Relaxed structures from a DFT study of interstitial H in amorphous In-Ga-Zn oxide (In:Ga:Zn = 2:2:1)

They can include metastable forms and reference structures, such as a clean host or a free molecule. Learned potentials proposed many of the starting structures, and made any amorphous part.

A periodic cell (Ga28HIn28O98Zn14, charge +1), relaxed in HSE06:
169
Lattice="12.8972 0 0 0 12.8972 0 0 0 12.8972" pbc="T T T"
Ga 0.887 7.948 0.031
O 10.303 4.975 0.119
O 9.529 2.326 0.198
Zn 1.058 12.621 0.272
Ga 8.085 3.526 0.356
O 9.275 7.942 0.392
O 7.139 10.164 0.549
O 1.949 1.338 0.625
In 5.366 1.333 0.714
Ga 11.273 3.474 0.749
Ga 10.588 6.681 0.782
O 4.698 12.023 0.804
O 11.736 10.759 0.933
O 12.254 7.526 1.042
O 0.059 4.62 1.075
In 3.152 10.434 1.128
Ga 10.059 11.482 1.21
Ga 4.309 4.5 1.31
O 1.818 8.65 1.462
Ga 8.239 8.981 1.506
O 7.05 0.57 1.555
O 4.242 2.753 1.744
O 5.936 5.384 1.676
O 2.853 5.548 1.728
Zn 6.479 11.66 1.712
Zn 0.185 9.894 1.996
O 1.473 11.387 1.992
O 4.47 9.144 2.138
O 8.236 3.654 2.196
O 10.031 0.115 2.259
In 8.606 1.613 2.348
O 9.358 10.205 2.299
Zn 2.583 1.835 2.387
Ga 1.286 4.791 2.415
O 11.037 3.137 2.552
O 10.575 6.286 2.652
In 3.108 7.484 2.735
O 7.238 8.385 2.907
Ga 12.174 7.141 2.953
O 12.813 0.543 3.245
O 1.436 3.183 3.19
Zn 9.731 4.576 3.223
Ga 6.205 5.646 3.445
O 12.218 8.956 3.441
Ga 5.807 9.46 3.389
O 0.781 6.218 3.475
O 6.379 11.205 3.585
Ga 1.348 12.36 3.604
Ga 11.129 0.066 3.74
O 2.923 0.361 3.758
O 4.585 6.485 3.853
Zn 10.346 9.75 3.894
In 12.514 2.624 4.079
O 7.532 1.351 4.256
O 2.451 8.475 4.425
O 5.942 4.101 4.465
O 7.55 6.207 4.49
O 10.65 11.496 4.671
O 10.821 1.466 4.899
Ga 6.07 2.359 4.953
O 9.805 8.329 5.013
O 0.99 11.254 5.012
Zn 7.496 12.175 4.952
O 9.171 4.103 5.143
O 5.684 8.844 5.136
In 0.57 9.219 5.135
In 7.775 8.179 5.16
O 12.004 4.414 5.327
O 2.475 4.62 5.463
In 3.944 12.754 5.54
O 4.407 1.95 5.679
In 9.01 2.041 5.737
In 0.727 5.615 5.706
In 4.068 5.797 5.725
O 12.692 7.409 5.738
O 0.694 2.166 5.82
O 4.08 10.688 5.837
Zn 2.504 2.698 5.921
Ga 3.426 9.003 5.894
In 7.293 4.928 6.131
O 7.824 10.26 6.098
Ga 5.909 10.425 6.277
O 5.972 12.389 6.297
Ga 10.524 4.529 6.369
O 8.725 0.119 6.504
O 6.965 2.584 6.625
In 10.974 7.999 6.657
In 10.553 11.887 6.69
O 11.947 10.031 6.777
O 3.84 7.515 6.918
O 1.8 9.307 6.941
Zn 12.245 1.902 7.122
O 5.386 5.048 7.084
O 7.432 7.158 7.089
In 0.946 11.489 7.116
O 2.55 12.806 7.102
O 10.286 2.907 7.366
O 10.463 6.057 7.353
O 12.22 12.883 7.586
In 5.096 3.15 7.836
O 1.384 5.95 7.823
Zn 5.624 7.598 7.782
In 7.143 0.434 7.917
O 2.969 2.878 8.017
O 8.255 4.77 7.969
O 5.947 9.596 7.96
Ga 1.646 7.826 8.101
Ga 8.83 6.594 8.237
O 9.666 8.39 8.272
In 8.226 10.001 8.259
O 9.968 11.151 8.492
O 5.293 1.215 8.748
Ga 9.017 3.315 8.737
O 12.741 8.091 8.775
In 3.253 0.684 8.851
O 12.797 2.563 8.906
In 1.447 4.015 8.853
In 11.579 9.902 8.927
O 0.508 11.112 9.211
O 7.192 11.651 9.157
O 7.946 1.959 9.252
Zn 5.357 10.813 9.321
O 2.607 8.623 9.509
O 5.511 7.511 9.748
In 12.709 0.283 9.788
O 3.681 11.671 9.807
O 5.309 3.701 9.887
O 8.386 6.542 10.071
O 1.759 0.892 10.203
O 10.889 1.293 10.225
O 9.984 4.009 10.185
O 12.812 4.763 10.163
In 12.439 6.777 10.248
Ga 11.621 3.069 10.311
O 3.188 6.096 10.319
O 8.052 9.311 10.512
In 2.019 10.385 10.497
Ga 7.09 7.731 10.616
Ga 3.904 7.84 10.561
In 6.28 1.947 10.65
Ga 4.056 4.518 10.851
H 2.365 6.219 10.875
O 10.99 9.795 10.883
O 2.431 3.629 11.084
Ga 9.46 5.445 11.275
O 10.727 6.858 11.328
O 5.578 10.74 11.326
Zn 9.678 8.554 11.423
In 7.618 11.227 11.43
O 7.459 0.401 11.453
In 9.463 0.86 11.603
O 4.483 1.016 11.651
O 1.09 6.575 11.742
Ga 4.285 12.034 11.741
O 12.683 12.309 11.737
Zn 2.517 1.71 11.766
O 0.623 9.415 11.849
Ga 12.084 10.623 12.039
O 12.201 2.947 12.09
In 0.8 4.453 12.112
O 3.745 8.723 12.131
O 7.87 5.046 12.235
O 2.574 11.412 12.251
O 6.518 7.558 12.356
O 9.491 11.798 12.4
O 4.689 5.071 12.455
O 6.52 2.79 12.605
Ga 6.343 5.842 12.829
Zn 5.517 9.225 12.759

A periodic cell (Ga28HIn28O98Zn14, charge -1), relaxed in r2SCAN:
169
Lattice="12.8972 0 0 0 12.8972 0 0 0 12.8972" pbc="T T T"
O 10.326 4.973 0.085
O 9.586 2.339 0.167
O 9.125 7.844 0.275
Zn 1.019 12.38 0.253
Ga 8.124 3.511 0.386
O 7.183 10.261 0.545
Ga 11.338 3.525 0.718
Ga 10.548 6.716 0.715
O 2.178 0.894 0.788
In 5.529 1.416 0.819
O 11.706 10.557 0.881
O 4.967 12.255 0.875
O 12.144 7.563 1.05
H 4.497 7.906 1.02
O 0.08 4.643 1.134
Ga 10.037 11.293 1.134
O 1.817 8.592 1.414
Ga 8.145 8.923 1.359
Ga 4.391 4.58 1.466
O 7.313 0.728 1.619
O 6.066 5.457 1.714
Zn 6.841 11.799 1.69
O 4.276 2.786 1.815
Zn 0.135 9.493 1.773
In 3.301 11.395 1.765
O 2.9 5.542 1.912
O 1.217 11.29 2.029
O 10.098 12.846 2.112
O 8.238 3.662 2.216
O 9.337 10.013 2.277
Zn 2.612 1.847 2.403
In 8.94 1.708 2.479
O 10.979 3.157 2.492
Ga 1.32 4.791 2.485
O 10.4 6.302 2.623
In 3.33 7.791 2.574
O 6.922 8.273 2.582
O 4.293 9.809 2.625
Ga 12.081 7.042 2.841
O 1.372 3.094 3.15
Zn 9.588 4.672 3.225
Ga 6.396 6.521 3.181
O 12.691 0.582 3.347
Ga 5.903 9.658 3.438
O 12.173 8.851 3.453
O 2.953 12.883 3.517
O 0.569 6.092 3.57
O 6.731 11.283 3.553
Ga 1.16 12.323 3.58
Ga 11.017 12.842 3.695
O 4.691 6.768 3.789
Zn 10.363 9.664 3.868
In 12.388 2.632 4.047
O 7.364 1.456 4.313
O 2.388 8.437 4.347
O 10.341 1.51 4.424
O 7.641 6.356 4.469
O 5.76 4.229 4.623
O 10.588 11.426 4.705
Ga 5.888 2.44 4.979
In 0.568 9.232 5.019
O 0.893 11.294 5.037
Zn 7.43 12.389 4.954
O 9.952 8.284 5.109
O 6.007 8.924 5.115
O 9.078 4.131 5.159
O 11.917 4.386 5.305
O 2.489 4.539 5.348
O 4.205 1.804 5.419
In 4.194 5.624 5.459
In 7.956 8.23 5.463
In 3.889 12.628 5.516
In 0.715 5.541 5.656
O 0.598 2.136 5.797
In 8.843 2.081 5.776
Ga 3.345 8.944 5.842
O 4.152 10.572 5.766
Zn 2.441 2.669 5.97
In 7.225 4.992 6.07
O 0.057 7.492 6.08
O 7.946 10.267 6.335
O 5.941 12.32 6.337
Ga 10.459 4.496 6.38
Ga 5.974 10.378 6.372
O 8.668 0.135 6.53
O 3.897 7.414 6.648
O 6.773 2.538 6.708
In 10.442 11.821 6.749
In 11.071 7.972 6.823
O 1.769 9.391 6.868
O 11.886 10.082 6.853
O 7.418 7.053 7.141
In 0.881 11.477 7.139
O 2.531 12.774 7.115
O 5.357 5.163 7.174
Zn 12.301 1.946 7.253
O 10.291 2.828 7.331
O 10.449 6.02 7.356
O 12.155 0.004 7.615
O 1.283 5.88 7.69
Zn 5.518 7.376 7.716
Ga 1.256 7.781 7.81
O 8.272 4.669 7.93
In 7.059 0.406 7.957
O 2.984 2.866 8.031
In 5.111 3.282 8.006
O 5.895 9.471 8.008
Ga 8.831 6.511 8.275
O 9.597 8.34 8.309
In 8.208 9.98 8.426
O 9.923 11.206 8.643
O 5.256 1.22 8.789
Ga 9.05 3.242 8.765
O 12.501 8.032 8.757
In 3.225 0.695 8.886
In 1.577 4.228 8.94
O 0.016 2.65 8.961
In 11.57 9.963 8.991
O 2.343 8.364 9.243
O 0.539 11.095 9.245
O 7.997 1.867 9.3
O 7.056 11.621 9.255
Zn 5.287 10.652 9.384
O 5.335 7.331 9.668
O 3.665 11.606 9.828
In 12.72 0.27 9.851
O 3.145 5.519 9.877
O 5.413 3.654 10.043
O 8.299 6.492 10.072
Ga 3.529 7.297 10.135
O 10.025 4 10.168
O 1.776 0.818 10.315
O 10.944 1.339 10.272
O 12.857 4.87 10.265
Ga 11.728 3.148 10.359
In 2.151 10.228 10.43
In 12.566 6.98 10.52
Ga 6.912 7.653 10.517
O 7.916 9.239 10.486
In 6.29 1.854 10.7
O 10.964 9.644 10.905
Ga 4.059 4.38 10.992
Ga 9.455 5.417 11.266
O 10.68 6.847 11.292
Zn 9.547 8.456 11.309
O 5.43 10.528 11.449
O 2.544 3.445 11.496
In 7.514 11.149 11.499
O 7.444 0.339 11.56
In 9.486 0.8 11.634
O 3.38 8.443 11.627
O 0.653 9.286 11.634
O 4.513 0.947 11.67
O 1.248 6.584 11.819
Ga 4.291 11.984 11.837
O 12.637 12.194 11.759
Zn 2.554 1.562 11.937
Ga 12.109 10.46 12.013
O 12.324 2.949 12.124
In 0.92 4.539 12.181
O 7.883 5.043 12.256
O 6.435 7.577 12.277
O 9.498 11.688 12.322
O 2.703 11.23 12.446
O 4.657 5.138 12.538
O 6.54 2.835 12.607
Ga 1.784 8.125 12.594
Zn 5.054 8.946 12.675
Ga 6.348 5.859 12.82

A periodic cell (Ga28HIn28O98Zn14, charge -1), relaxed in HSE06:
169
Lattice="12.8972 0 0 0 12.8972 0 0 0 12.8972" pbc="T T T"
O 10.352 4.994 0.07
O 9.613 2.338 0.164
O 9.125 7.844 0.274
Zn 1.037 12.361 0.262
Ga 8.144 3.488 0.378
O 7.262 10.309 0.543
Ga 11.362 3.548 0.714
O 2.181 0.893 0.787
In 5.532 1.432 0.813
Ga 10.52 6.712 0.755
O 11.728 10.585 0.876
O 4.967 12.277 0.899
H 4.492 7.893 1.032
O 0.117 4.646 1.106
O 12.108 7.569 1.063
Ga 10.049 11.287 1.137
O 1.788 8.535 1.411
Ga 8.159 8.94 1.361
Ga 4.399 4.591 1.467
O 7.302 0.745 1.615
O 6.071 5.469 1.724
Zn 6.833 11.814 1.698
O 4.292 2.794 1.805
Zn 0.131 9.491 1.774
In 3.31 11.416 1.786
O 2.912 5.543 1.918
O 1.232 11.286 2.044
O 10.081 12.837 2.119
O 8.272 3.638 2.203
O 9.376 9.996 2.276
Zn 2.618 1.859 2.387
In 8.912 1.686 2.495
O 11.038 3.192 2.492
Ga 1.327 4.803 2.473
O 10.398 6.297 2.644
In 3.325 7.808 2.571
O 6.916 8.29 2.563
O 4.292 9.819 2.621
Ga 12.077 7.049 2.848
O 1.386 3.11 3.146
Zn 9.631 4.63 3.224
Ga 6.382 6.553 3.181
O 12.681 0.578 3.382
Ga 5.901 9.666 3.435
O 12.178 8.851 3.466
O 2.942 12.868 3.535
O 0.548 6.076 3.57
O 6.742 11.279 3.552
Ga 1.15 12.314 3.592
Ga 10.998 12.86 3.7
O 4.674 6.772 3.785
Zn 10.371 9.682 3.896
In 12.415 2.643 4.039
O 7.337 1.457 4.325
O 2.388 8.447 4.344
O 10.278 1.529 4.372
O 7.6 6.378 4.488
O 5.744 4.224 4.635
O 10.589 11.453 4.728
Ga 5.868 2.44 4.993
In 0.576 9.222 5.02
O 0.883 11.279 5.045
Zn 7.408 12.398 4.962
O 9.929 8.308 5.131
O 6.015 8.938 5.107
O 9.065 4.132 5.161
O 11.917 4.374 5.329
O 4.191 1.785 5.407
O 2.478 4.567 5.378
In 4.194 5.626 5.457
In 7.943 8.231 5.488
In 3.88 12.619 5.526
In 0.697 5.55 5.655
O 0.598 2.136 5.785
In 8.822 2.087 5.772
Ga 3.346 8.944 5.838
O 4.152 10.57 5.762
Zn 2.444 2.684 5.96
In 7.209 4.996 6.064
O 0.04 7.496 6.079
O 5.931 12.314 6.346
Ga 10.442 4.498 6.381
O 7.931 10.26 6.356
Ga 5.969 10.374 6.381
O 8.668 0.148 6.539
O 3.908 7.415 6.63
O 6.752 2.536 6.71
In 11.059 7.98 6.824
In 10.442 11.829 6.764
O 1.767 9.381 6.862
O 11.883 10.081 6.869
O 7.405 7.048 7.145
In 0.873 11.47 7.136
O 2.535 12.745 7.128
Zn 12.307 1.938 7.246
O 5.347 5.145 7.167
O 10.274 2.825 7.318
O 10.441 6.028 7.346
O 12.158 12.894 7.615
O 1.266 5.89 7.691
Zn 5.511 7.386 7.722
Ga 1.248 7.79 7.812
O 8.281 4.668 7.9
In 7.056 0.399 7.957
O 2.99 2.871 8.028
In 5.112 3.277 8.017
O 5.884 9.476 8.013
Ga 8.821 6.51 8.27
O 9.58 8.332 8.3
In 8.212 9.978 8.43
O 9.928 11.187 8.634
O 5.251 1.207 8.789
Ga 9.041 3.244 8.751
O 12.497 8.039 8.755
In 3.237 0.67 8.883
In 1.582 4.226 8.903
O 0.021 2.643 8.95
In 11.583 9.97 8.993
O 2.342 8.37 9.239
O 0.544 11.1 9.238
O 7.966 1.885 9.264
O 7.065 11.617 9.251
Zn 5.302 10.652 9.405
O 5.32 7.343 9.675
In 12.743 0.275 9.85
O 3.665 11.588 9.847
O 3.125 5.508 9.906
O 5.393 3.624 10.048
O 8.263 6.464 10.057
Ga 3.514 7.29 10.127
O 10.021 3.988 10.156
O 12.872 4.84 10.23
O 1.794 0.832 10.297
O 10.964 1.324 10.28
Ga 11.727 3.132 10.346
In 2.152 10.23 10.43
In 12.519 6.908 10.451
Ga 6.909 7.648 10.512
O 7.917 9.233 10.483
In 6.307 1.838 10.695
O 10.982 9.653 10.901
Ga 4.062 4.372 11.006
O 10.648 6.838 11.212
Ga 9.446 5.409 11.255
Zn 9.563 8.463 11.306
O 7.499 0.335 11.52
O 5.45 10.53 11.473
In 7.538 11.153 11.496
O 2.565 3.451 11.562
O 3.349 8.41 11.629
In 9.529 0.792 11.659
O 4.541 0.932 11.678
O 0.681 9.357 11.66
O 1.165 6.601 11.79
O 12.658 12.213 11.751
Zn 2.573 1.556 11.934
Ga 4.309 11.976 11.863
Ga 12.11 10.489 12.006
O 12.323 2.974 12.109
In 0.925 4.545 12.151
O 7.901 5.037 12.278
O 6.429 7.568 12.268
O 9.533 11.692 12.321
O 4.69 5.124 12.541
O 2.732 11.23 12.476
O 6.572 2.809 12.589
Ga 1.738 8.119 12.579
Zn 5.016 8.91 12.642
Ga 6.369 5.859 12.834

A periodic cell (Ga28HIn28O98Zn14, charge -1), relaxed in r2SCAN:
169
Lattice="12.8972 0 0 0 12.8972 0 0 0 12.8972" pbc="T T T"
O 9.474 2.411 0.023
O 10.353 5.053 0.097
Ga 8.018 3.564 0.32
O 9.278 7.869 0.347
O 7.232 10.271 0.521
Ga 11.281 3.481 0.617
In 5.441 1.374 0.778
Zn 0.534 12.566 0.76
O 1.863 1.01 0.856
Ga 10.654 6.701 0.913
O 11.928 10.87 0.885
O 4.836 12.167 0.906
Ga 4.162 4.459 0.971
O 12.884 4.559 1.017
Ga 10.148 11.479 1.02
O 12.178 7.633 1.322
Ga 8.282 8.997 1.393
O 1.993 8.646 1.472
In 3.218 10.77 1.487
O 7.236 0.761 1.589
O 5.786 5.332 1.595
O 2.774 5.508 1.594
O 4.166 2.768 1.679
Zn 6.764 11.817 1.678
Zn 0.138 9.467 1.758
O 4.662 9.319 1.879
O 10.074 0.035 2.142
O 9.499 10.175 2.12
O 8.2 3.76 2.156
O 1.379 11.246 2.194
In 8.938 1.783 2.308
O 10.992 2.827 2.329
Ga 1.212 4.77 2.303
Zn 2.579 1.84 2.446
O 10.492 6.248 2.778
O 7.301 8.46 2.842
In 2.833 7.306 2.914
O 12.771 0.446 3.066
O 1.433 3.234 3.236
Ga 12.04 7.209 3.239
Ga 5.886 9.579 3.243
Zn 9.113 5.042 3.356
Ga 5.993 5.463 3.393
O 0.817 6.241 3.357
O 12.174 9.139 3.466
O 6.483 11.301 3.529
Ga 1.307 12.37 3.697
Ga 11.097 12.874 3.663
O 2.955 0.277 3.786
Zn 10.298 9.775 3.817
O 4.431 6.313 3.918
In 12.448 2.567 3.955
O 7.504 6.107 4.248
O 7.609 1.312 4.272
O 2.489 8.866 4.271
O 6.015 3.963 4.472
O 10.74 1.445 4.728
O 10.482 11.506 4.67
O 9.726 8.299 4.874
Zn 7.609 12.157 4.944
Ga 6.121 2.23 4.996
In 7.701 8.127 5.03
O 5.644 8.939 4.99
In 0.507 9.319 5.12
O 9.117 4.124 5.169
H 2.293 6.629 5.195
O 0.859 11.388 5.152
O 12.063 4.304 5.297
O 12.431 7.348 5.297
O 0.616 1.774 5.633
In 0.743 5.627 5.585
In 4.011 12.727 5.597
O 4.437 1.909 5.744
In 9.024 2.019 5.744
In 3.786 5.711 5.869
Ga 3.433 9.002 5.851
In 7.244 4.914 6.107
O 7.841 10.212 6.077
O 4.067 10.695 6.094
Zn 2.357 2.32 6.201
O 2.27 4.269 6.263
Ga 10.563 4.494 6.308
Ga 5.942 10.396 6.286
O 6.052 12.353 6.277
O 8.784 0.096 6.568
In 10.879 7.985 6.552
O 6.992 2.483 6.702
O 11.852 9.944 6.741
In 10.595 11.861 6.708
O 7.415 7.033 6.941
O 3.933 7.575 6.895
O 1.743 9.339 6.88
O 5.323 4.997 7.028
Zn 12.312 1.907 7.108
O 2.589 0.123 7.155
O 10.421 6.037 7.25
In 1.044 11.617 7.192
O 10.304 2.885 7.327
O 1.185 6.21 7.635
O 12.228 12.884 7.661
In 5.096 3.094 7.834
Zn 5.659 7.526 7.768
In 7.196 0.409 7.946
O 8.208 4.71 7.989
O 6.024 9.528 7.976
Ga 1.52 7.944 8.084
Ga 8.809 6.534 8.215
O 9.596 8.337 8.204
O 3.047 2.769 8.306
In 8.23 9.972 8.267
O 9.972 11.142 8.534
In 1.6 4.349 8.561
O 0.012 2.828 8.69
O 5.378 1.133 8.776
Ga 9.079 3.307 8.759
O 12.683 8.128 8.837
In 11.576 9.887 8.929
In 3.298 0.732 9.045
O 0.577 11.086 9.215
O 7.187 11.617 9.208
Zn 5.367 10.727 9.346
O 8.145 1.871 9.417
O 2.61 8.487 9.474
O 5.484 7.365 9.721
O 3.129 5.575 9.797
O 3.711 11.636 9.78
In 12.726 0.261 9.885
O 5.421 3.617 9.883
O 8.348 6.535 10.047
O 10.993 1.401 10.131
O 10.089 4.09 10.126
Ga 11.802 3.223 10.177
O 0.123 4.881 10.155
O 1.728 0.947 10.33
Ga 3.731 7.273 10.341
In 12.644 6.944 10.502
O 8.066 9.274 10.492
In 2.152 10.342 10.465
Ga 7.038 7.72 10.618
In 6.258 1.877 10.674
Ga 4.047 4.336 10.796
O 11.063 9.755 10.925
O 10.747 6.895 11.197
Ga 9.513 5.49 11.273
In 9.386 0.958 11.369
Zn 9.694 8.52 11.396
O 5.539 10.584 11.38
In 7.628 11.176 11.45
O 7.37 0.353 11.549
O 4.444 0.938 11.658
O 0.776 9.271 11.73
O 12.811 12.243 11.774
O 2.78 3.489 11.891
O 1.224 6.569 11.913
Ga 4.369 11.976 11.856
Zn 2.422 1.522 12.033
O 12.292 2.98 11.973
O 3.654 8.172 11.975
Ga 12.28 10.519 11.993
In 0.961 4.48 12.09
O 7.878 5.111 12.227
O 4.695 5.286 12.245
O 9.565 11.87 12.231
O 2.816 11.094 12.338
O 6.543 7.657 12.402
O 6.423 2.876 12.584
Ga 1.921 8.062 12.65
Ga 6.337 5.91 12.816
Zn 5.325 9.147 12.821

A periodic cell (Ga28HIn28O98Zn14, charge -1), relaxed in HSE06:
169
Lattice="12.8972 0 0 0 12.8972 0 0 0 12.8972" pbc="T T T"
O 9.489 2.408 0.01
O 10.369 5.064 0.087
Ga 8.038 3.56 0.311
O 9.287 7.877 0.343
O 7.271 10.296 0.514
Ga 11.3 3.494 0.612
Zn 0.556 12.552 0.743
O 1.879 0.995 0.835
In 5.47 1.392 0.774
Ga 10.633 6.699 0.937
O 11.948 10.864 0.878
O 4.853 12.207 0.904
Ga 4.177 4.468 1.021
O 0.007 4.552 1.007
Ga 10.172 11.477 1.02
O 12.158 7.621 1.344
Ga 8.3 9.014 1.388
O 1.994 8.603 1.48
In 3.247 10.827 1.484
O 7.259 0.783 1.585
O 5.792 5.343 1.621
O 2.769 5.488 1.625
O 4.174 2.759 1.665
Zn 6.777 11.838 1.675
Zn 0.149 9.447 1.765
O 4.68 9.388 1.86
O 8.234 3.742 2.141
O 9.53 10.172 2.114
O 10.082 0.022 2.153
O 1.403 11.239 2.188
In 8.979 1.783 2.276
O 11.024 2.808 2.308
Ga 1.205 4.748 2.314
Zn 2.581 1.818 2.434
O 10.474 6.244 2.792
O 7.312 8.467 2.821
In 2.772 7.28 2.945
O 12.777 0.434 3.104
O 1.421 3.205 3.227
Ga 12.028 7.199 3.248
Ga 5.905 9.59 3.228
Zn 9.08 5.045 3.365
Ga 5.96 5.48 3.422
O 0.795 6.211 3.374
O 12.182 9.125 3.477
O 6.501 11.305 3.518
Ga 1.306 12.341 3.703
Ga 11.097 12.883 3.676
O 2.951 0.246 3.787
Zn 10.312 9.79 3.823
O 4.385 6.3 3.934
In 12.448 2.56 3.967
O 7.583 1.316 4.292
O 7.48 6.115 4.255
O 2.449 8.838 4.292
O 6.022 3.964 4.469
O 10.711 1.471 4.699
O 10.525 11.512 4.695
O 9.707 8.318 4.872
Zn 7.574 12.19 4.944
Ga 6.104 2.239 5.008
In 7.696 8.127 5.022
O 5.687 8.941 4.968
In 0.482 9.306 5.144
O 9.095 4.127 5.179
H 2.256 6.644 5.223
O 0.869 11.364 5.164
O 12.054 4.301 5.311
O 12.404 7.342 5.308
O 0.615 1.789 5.646
In 0.714 5.635 5.618
In 4.001 12.717 5.597
O 4.417 1.892 5.718
In 9.005 2.025 5.737
In 3.759 5.725 5.889
Ga 3.391 9.007 5.862
O 4.078 10.68 6.034
In 7.224 4.916 6.11
O 7.843 10.224 6.09
Zn 2.367 2.35 6.169
O 2.25 4.292 6.273
Ga 10.544 4.494 6.306
Ga 5.946 10.39 6.27
O 6.034 12.348 6.285
In 10.841 7.987 6.543
O 8.785 0.114 6.579
O 6.966 2.485 6.709
In 10.577 11.86 6.721
O 11.838 9.918 6.751
O 7.399 7.024 6.929
O 3.942 7.587 6.879
O 1.728 9.334 6.893
O 5.299 4.971 7.005
Zn 12.312 1.906 7.122
O 2.6 0.078 7.163
O 10.399 6.041 7.238
In 1.03 11.627 7.191
O 10.284 2.888 7.319
O 1.185 6.213 7.663
O 12.219 12.874 7.661
Zn 5.66 7.56 7.763
In 7.189 0.41 7.943
In 5.094 3.097 7.854
O 8.198 4.711 7.978
O 6.021 9.547 7.967
Ga 1.51 7.951 8.108
Ga 8.789 6.533 8.208
O 9.561 8.33 8.185
O 3.045 2.766 8.288
In 8.226 9.977 8.256
O 9.98 11.115 8.527
In 1.603 4.343 8.565
O 0.009 2.836 8.695
Ga 9.066 3.31 8.749
O 5.374 1.135 8.775
O 12.691 8.135 8.871
In 11.592 9.888 8.928
In 3.301 0.727 9.026
O 0.583 11.089 9.209
O 7.202 11.62 9.197
O 8.132 1.878 9.398
Zn 5.384 10.741 9.352
O 2.618 8.508 9.475
O 5.486 7.391 9.716
O 3.141 5.585 9.812
O 3.721 11.643 9.788
In 12.735 0.256 9.89
O 5.403 3.6 9.893
O 8.327 6.522 10.04
O 11.007 1.387 10.147
O 10.082 4.08 10.12
O 0.131 4.875 10.148
Ga 11.797 3.219 10.177
O 1.738 0.924 10.309
Ga 3.736 7.287 10.328
In 12.623 6.909 10.486
O 8.066 9.274 10.495
In 2.163 10.362 10.467
Ga 7.04 7.72 10.62
In 6.271 1.87 10.667
Ga 4.046 4.339 10.812
O 11.086 9.752 10.919
O 10.728 6.888 11.146
Ga 9.507 5.488 11.264
In 9.405 0.95 11.378
Zn 9.707 8.522 11.386
O 5.561 10.599 11.388
In 7.647 11.175 11.45
O 7.403 0.347 11.516
O 4.472 0.946 11.658
O 2.743 3.487 11.839
O 0.816 9.31 11.751
O 12.818 12.237 11.764
O 1.183 6.585 11.912
Ga 4.393 11.991 11.853
Zn 2.436 1.527 12.012
O 12.293 2.999 11.964
O 3.653 8.146 11.974
Ga 12.295 10.515 11.989
In 0.96 4.494 12.081
O 7.887 5.121 12.249
O 9.582 11.875 12.237
O 4.707 5.241 12.28
O 2.857 11.093 12.338
O 6.529 7.646 12.396
O 6.46 2.861 12.566
Ga 1.924 8.06 12.647
Ga 6.338 5.906 12.833
Zn 5.316 9.144 12.812
